Relaxed surfaces of RaGe4O9 (P321)

Miller indices refer to the conventional cell with roughly a = 11.7 Å, c = 4.8 Å. A slab's termination, or an adsorbate's site, needn't be the most stable one. Unless it was free, the lattice is the bulk crystal's, which may come from another functional.

A (11-21) slab (36 Ge, 81 O and 9 Ra atoms), relaxed in r2SCAN with the first 44 atoms held:
126
Lattice="12.709 0 0 -3.6907 12.1613 0 0 0 26.8738" pbc="T T F"
O 8.393 2.485 11.516
O -1.666 7.853 11.659
O 1.178 7.15 11.906
O 2.79 4.875 12.107
O -0.793 11.774 12.052
O 9.518 0.234 12.434
O 6.202 6.897 12.403
O 8.832 11.91 12.375
Ge -0.206 8.044 12.581
Ge 9.533 10.289 12.554
Ra 1.728 2.33 12.836
O 10.595 4.11 12.758
Ra 8.976 6.385 12.832
O 0.564 9.593 12.813
Ra 3.503 10.443 12.832
Ge 5.417 4.241 12.878
Ge 2.485 6.415 12.878
O 3.734 7.615 13.124
Ge 11.079 0.368 13.202
O 4.66 2.645 13.151
Ge 8.068 2.558 13.229
O 8.276 9.238 13.249
O 7.154 4.085 13.268
O 11.789 1.899 13.616
O -1.918 10.015 13.731
Ge -0.313 11.003 13.703
O 1.304 11.936 13.691
O 7.056 1.312 13.987
O -0.794 7.133 13.987
O 4.799 5.358 14.073
Ge 5.328 7.184 14.066
O 5.631 9.06 14.136
Ge 5.301 1.394 14.243
O 9.327 2.477 14.425
Ge 10.969 3.366 14.43
O 2.532 0.275 14.549
O -0.059 4.216 14.454
O 1.832 6.109 14.513
Ge 7.193 9.7 14.593
O 7.09 11.483 14.611
Ge 0.105 5.897 14.89
O 7.034 6.906 14.856
O 10.169 4.88 15.215
O 0.109 10.248 15.358
O 8.947 6.238 8.195
O -0.859 4.783 8.275
O 9.427 9.021 8.515
O 6.771 9.178 8.517
O 0.782 2.372 8.554
O 4.259 3.652 8.773
O 3.895 10.578 8.795
Ge 10.526 5.806 8.912
Ge 8.076 7.846 8.992
O 8.181 1.167 9.092
Ra 8.895 12.095 9.096
O 5.619 1.374 9.156
Ra 7.201 3.833 9.178
Ge 0.481 3.918 9.168
O -1.257 7.259 9.213
Ra 1.525 7.86 9.231
O 3.038 0.421 9.368
Ge 3.959 1.983 9.404
O 1.87 5.028 9.418
Ge 5.513 10.049 9.413
Ge 3.074 12.127 9.534
O 6.67 6.708 9.551
O -0.618 9.683 9.804
Ge -2.227 8.656 10.015
O 6.318 11.495 10.002
O 9.9 4.724 10.233
O 3.926 6.432 10.205
O 1.649 11.022 10.196
Ge 3.486 4.589 10.308
O 10.685 1.848 10.533
O 8.918 7.69 10.543
Ge -0.097 11.245 10.455
Ge 9.088 0.868 10.686
O 5.03 8.898 10.712
O 3.152 2.775 10.755
Ge 5.47 7.15 10.77
O -0.127 3.799 10.873
O -2.898 10.161 10.87
O 7.474 0.041 11.138
Ge 10.865 3.507 11.128
O 5.292 4.464 11.159
O 4.462 1.962 15.671
O 2.932 9.556 15.805
O 4.603 7.238 15.897
O 7.99 9.273 16.07
O 1.406 2.104 16.159
Ge 2.292 0.573 16.255
Ra 8.931 0.581 16.31
O 11.229 2.615 16.28
Ra 3.508 4.598 16.374
O -0.518 6.388 16.44
Ra -1.988 8.722 16.368
Ge 1.465 10.3 16.451
O 6.806 2.025 16.566
Ge 7.146 6.653 16.605
Ge 4.116 8.65 16.8
O -2.522 11.456 16.835
Ge 9.771 4.9 16.948
O 8.874 6.44 16.921
O 6.28 5.11 17.012
O 2.143 11.834 17.042
Ge 5.124 1.339 17.233
Ge 0.002 2.479 17.188
O 5.328 9.862 17.188
O 1.772 6.17 17.383
Ge 6.865 3.51 17.477
O 7.15 11.461 17.5
O 3.446 0.698 17.599
Ge 7.102 9.576 17.62
O 8.616 3.689 17.656
O 0.782 9.169 17.652
O 6.755 7.81 17.891
O 0.638 3.915 17.977
Ge -0.036 5.569 17.984
Ge 8.826 11.636 17.959
O 10.943 5.066 18.242
Ge 1.597 7.689 18.217
O 5.387 2.81 18.346
O 3.279 8.245 18.333
O -0.068 1.176 18.427
O 8.678 9.952 18.618
O 0.265 6.929 19.171

A (02-21) slab (36 Ge, 81 O and 9 Ra atoms), relaxed in r2SCAN with the first 52 atoms held:
126
Lattice="11.7876 0 0 -5.8938 13.9459 0 0 0 27.4688" pbc="T T F"
O 4.515 9.503 11.628
O 7.19 9.397 11.726
Ge -1.054 3.519 11.844
O -1.391 5.23 11.977
Ge -3.744 10.885 12.047
O 7.235 0.61 12.126
O 1.27 5.076 12.12
O 4.579 0.576 12.157
Ge 0 6.473 12.34
Ra 7.854 6.473 12.34
O 4.579 12.371 12.523
Ge 8.044 2.062 12.632
O 1.27 7.871 12.559
O -4.553 12.337 12.554
O -1.391 7.717 12.702
Ge -1.054 9.428 12.835
O 7.19 3.55 12.954
O 4.515 3.444 13.052
O -2.574 10.274 13.242
Ge 4.841 9.494 13.342
O -0.59 3.026 13.498
Ra 1.967 12.204 13.496
O 0.083 0.436 13.576
Ge 5.894 12.519 13.84
Ge 4.797 0.727 13.874
O 8.966 1.278 13.93
O 3.164 9.526 13.938
O 0.121 10.077 13.956
O 5.867 5.513 14.052
Ge 2.108 8.092 14.078
O 5.642 8.092 14.078
O 5.867 10.671 14.105
O 3.073 0.959 14.227
O 0.121 6.107 14.201
O 3.164 6.658 14.219
Ge 10.691 1.51 14.282
Ge 5.894 3.665 14.316
O 5.977 1.801 14.581
Ra 1.967 3.98 14.66
O -0.59 13.158 14.659
Ge 4.841 6.69 14.815
O 9.214 5.909 14.915
O 4.515 12.739 15.105
O -4.598 12.634 15.203
Ge -1.054 6.756 15.322
Ge 2.15 0.175 15.525
O -1.391 8.467 15.454
O 4.579 3.813 15.634
O 7.235 3.846 15.603
O 1.27 8.313 15.598
Ra -3.933 9.71 15.817
Ge 0 9.71 15.817
O 3.66 13.403 8.013
O 0.512 1.474 8.352
O 1.305 11.434 8.484
Ge 10.759 0.517 8.735
O 10.021 2.103 8.853
Ge -0.115 3.079 9.037
Ra 7.718 3.256 9.03
O 1.284 4.267 9.012
O -1.313 4.486 8.97
Ge 2.234 12.757 9.004
O 5.099 7.999 9.191
O 7.314 0.307 9.499
O 8.69 6.348 9.778
O -1.235 13.37 9.774
Ge -1.483 5.933 9.938
O 5.797 10.816 9.921
O 3.034 6.235 10.148
Ra 1.82 9.307 10.066
O 5.476 13.565 10.129
Ge 4.779 6.504 10.227
O 5.702 2.185 10.442
O 5.476 4.845 10.364
O -0.053 6.799 10.432
O 3.121 11.909 10.356
Ge 2.049 4.762 10.532
Ge 5.816 9.075 10.548
Ge -1.103 11.788 10.646
O -2.866 11.59 10.695
Ge 5.961 0.295 10.841
O 0.118 2.788 10.805
O 3.103 3.362 10.788
Ge 4.816 12.037 10.81
Ra 2.076 0.586 11.128
O -0.701 10.032 11.116
Ge 4.794 3.407 11.326
O 9.172 2.79 11.412
O 5.659 7.334 11.453
O 0.295 12.429 11.453
O 1.405 10.996 15.689
O 1.196 1.502 16.044
O 10.414 1.758 15.954
O -1.455 10.911 16.043
Ge 8.058 5.302 16.168
Ge -1.046 12.587 16.309
O 4.326 7.001 16.434
O 7.063 6.709 16.516
O 0.415 3.809 16.739
O -2.472 13.563 16.667
O -0.634 6.207 16.942
Ge 4.54 12.622 16.88
Ra 7.764 1.607 17.31
Ge -0.159 1.652 17.362
Ge 4.744 3.922 17.447
O 5.306 11.115 17.447
Ge 1.597 11.305 17.388
O 2.845 12.672 17.411
O 0.276 12.697 17.482
O 8.998 4.761 17.55
O 6.151 8.772 17.59
O 0.399 9.844 17.646
Ge -1.007 4.5 17.716
Ge 5.58 7.029 17.707
O 2.991 4.379 17.846
O 5.356 13.893 17.765
O 5.473 2.546 18.064
Ge 4.589 9.591 18.073
O 2.88 10.045 18.124
O 10.43 2.759 18.233
Ra 1.638 7.465 18.235
Ge 1.448 3.687 18.269
O 5.525 5.35 18.253
O 1.212 2.014 18.604
O 4.313 7.958 18.863
O 0.322 4.876 19.017

A (21-31) slab (48 Ge, 108 O and 12 Ra atoms), relaxed in r2SCAN with the first 65 atoms held:
168
Lattice="12.709 0 0 -1.9148 15.0187 0 0 0 28.8221" pbc="T T F"
O -0.059 6.914 12.149
Ge 0.105 8.651 12.158
O 2.339 14.953 12.23
Ge 10.969 6.084 12.335
O 7.056 3.985 12.412
Ge 1.57 13.395 12.387
O 4.995 2.422 12.504
O 9.327 5.222 12.549
O 7.978 12.24 12.496
Ge 5.301 4.127 12.64
Ge 3.377 1.521 12.745
O 10.169 7.745 12.723
O 4.566 10.207 12.707
O 10.052 14.716 12.74
O 1.773 0.57 13.015
Ra 10.752 11.849 13.038
O 5.51 13.113 13.018
Ge 4.261 11.89 13.076
O 2.532 3.119 13.212
O 10.781 2.21 13.507
O -0.338 9.626 13.527
Ge 7.193 9.782 13.611
O 7.407 14.762 13.643
Ge 10.884 0.477 13.929
O 4.674 5.093 13.95
Ra 3.503 7.92 14.041
O 8.93 9.728 14.027
O 0.982 12.859 13.974
Ge 7.103 12.928 14.038
O 1.59 5.305 14.229
O 11.294 5.789 14.167
O 6.436 8.303 14.269
Ge 9.844 8.238 14.366
O 3.8 1.196 14.535
O 6.575 11.16 14.494
O 3.608 11.996 14.735
Ge 2.29 3.778 14.802
O 6.645 0.576 14.948
Ge 0.146 6.108 14.878
O 0.856 7.694 14.903
O 8.81 12.853 14.872
Ra 8.97 3.996 15.034
O 1.717 10.146 15.144
O 6.03 3.166 15.225
Ge 1.881 11.883 15.153
Ge 0.035 9.316 15.33
Ge 5.261 1.608 15.382
O 8.832 7.217 15.407
O 11.669 0.453 15.491
O 6.771 5.654 15.499
O 11.102 8.454 15.545
Ge 7.077 7.359 15.635
O 1.033 2.93 15.735
Ge 5.153 4.752 15.74
O -0.764 10.977 15.718
O 6.342 13.439 15.702
Ra 1.733 0.063 16.033
O 9.2 1.326 16.013
O 3.549 3.802 16.01
Ge 7.951 0.103 16.071
O 4.308 6.351 16.207
O -0.153 5.442 16.502
O 1.437 12.858 16.522
O 11.098 2.976 16.638
Ge 8.969 13.014 16.606
Ra 0.004 0.882 7.94
Ge 6.6 1.015 8.021
O 5.743 14.351 8.125
O -1.362 13.152 8.201
O 8.761 13.408 8.157
O 2.572 1.787 8.333
O 10.841 10.39 8.59
O 9.996 0.998 8.701
Ge 7.388 14.375 8.766
Ge 9.964 12.155 8.947
O 10.76 3.425 8.993
O 0.19 5.157 8.994
O 1.081 8.95 9.072
Ra 3.41 12.442 9.137
O 5.267 0.556 9.343
O 1.184 14.105 9.333
Ge 3.48 0.838 9.447
O 7.597 1.849 9.366
Ge -0.276 10.136 9.403
O 0.623 11.623 9.425
Ge 9.218 2.561 9.494
Ge 11.405 4.931 9.706
O 5.923 8.35 9.746
O 8.494 11.286 9.764
Ge -0.363 13.197 9.788
O 8.51 4.246 9.853
O 3.362 7.018 9.904
Ra 8.856 8.533 10.063
Ge 2.505 8.56 10.121
O 3.684 9.862 10.085
Ra 2.298 4.266 10.157
O -1.18 14.868 10.208
O 10.555 6.3 10.434
O 7.106 13.8 10.43
O 5.755 11.335 10.489
O 10.783 12.372 10.49
Ge 5.286 6.861 10.668
O 2.968 1.724 10.939
O 7.127 6.427 10.9
Ge 7.327 12.081 10.858
O -0.893 9.491 10.952
Ge 5.304 9.58 11.046
O 9.629 2.153 11.203
O 4.773 5.132 11.199
O -0.086 2.055 11.267
Ge 8.036 4.995 11.336
O 11.658 4.394 11.612
O 0.112 13.051 11.591
Ge 0.558 0.485 11.79
Ra 7.076 0.652 11.845
O 1.83 8.746 11.789
Ge 11.133 2.715 11.864
O 4.872 7.96 11.948
O 7.084 9.628 11.886
O 2.968 12.374 11.946
Ge -0.038 3.737 16.769
O 6.226 8.258 16.882
Ra 5.285 11.115 16.927
O 4.749 0.999 17.026
O 10.683 12.925 17.022
Ge 10.757 0.943 17.068
O 3.254 8.491 17.306
O 0.342 9.04 17.29
Ge -1.121 11.437 17.399
O 8.091 11.618 17.358
O 8.317 14.323 17.521
O 5.672 4.589 17.585
O 8.599 8.632 17.571
O 7.283 0.157 17.731
O 3.596 13.008 17.735
O 8.626 4.189 17.781
Ge 4.185 7.05 17.798
O 12.447 1.003 17.88
Ra 10.737 7.245 17.93
Ge 3.697 14.737 17.937
Ge 1.859 9.171 18.149
Ge 8.692 10.23 18.223
Ge 1.842 12.406 18.228
O 0.736 3.594 18.346
Ge 10 3.332 18.395
O 10.45 10.427 18.393
O 2.545 10.768 18.444
Ge 6.971 8.072 18.528
O 9.988 1.656 18.626
Ge 7.087 4.818 18.642
O 0.113 11.874 18.55
O 3.086 5.95 18.719
O 7.777 6.486 18.732
O 2.218 1.287 19.106
O 5.311 7.531 19.084
Ge 0.631 1.786 19.158
O 0.058 6.123 19.166
Ra 4.14 3.137 19.298
O 10.927 4.468 19.33
O 7.291 9.722 19.303
O 1.679 13.85 19.348
O 2.838 14.756 19.524
Ge 1.711 6.479 19.672
O 1.757 8.242 19.697
Ge 0.008 4.41 19.864
O 6.672 3.938 20.009
O -0.059 2.712 20.519
O 1.505 5.054 20.778
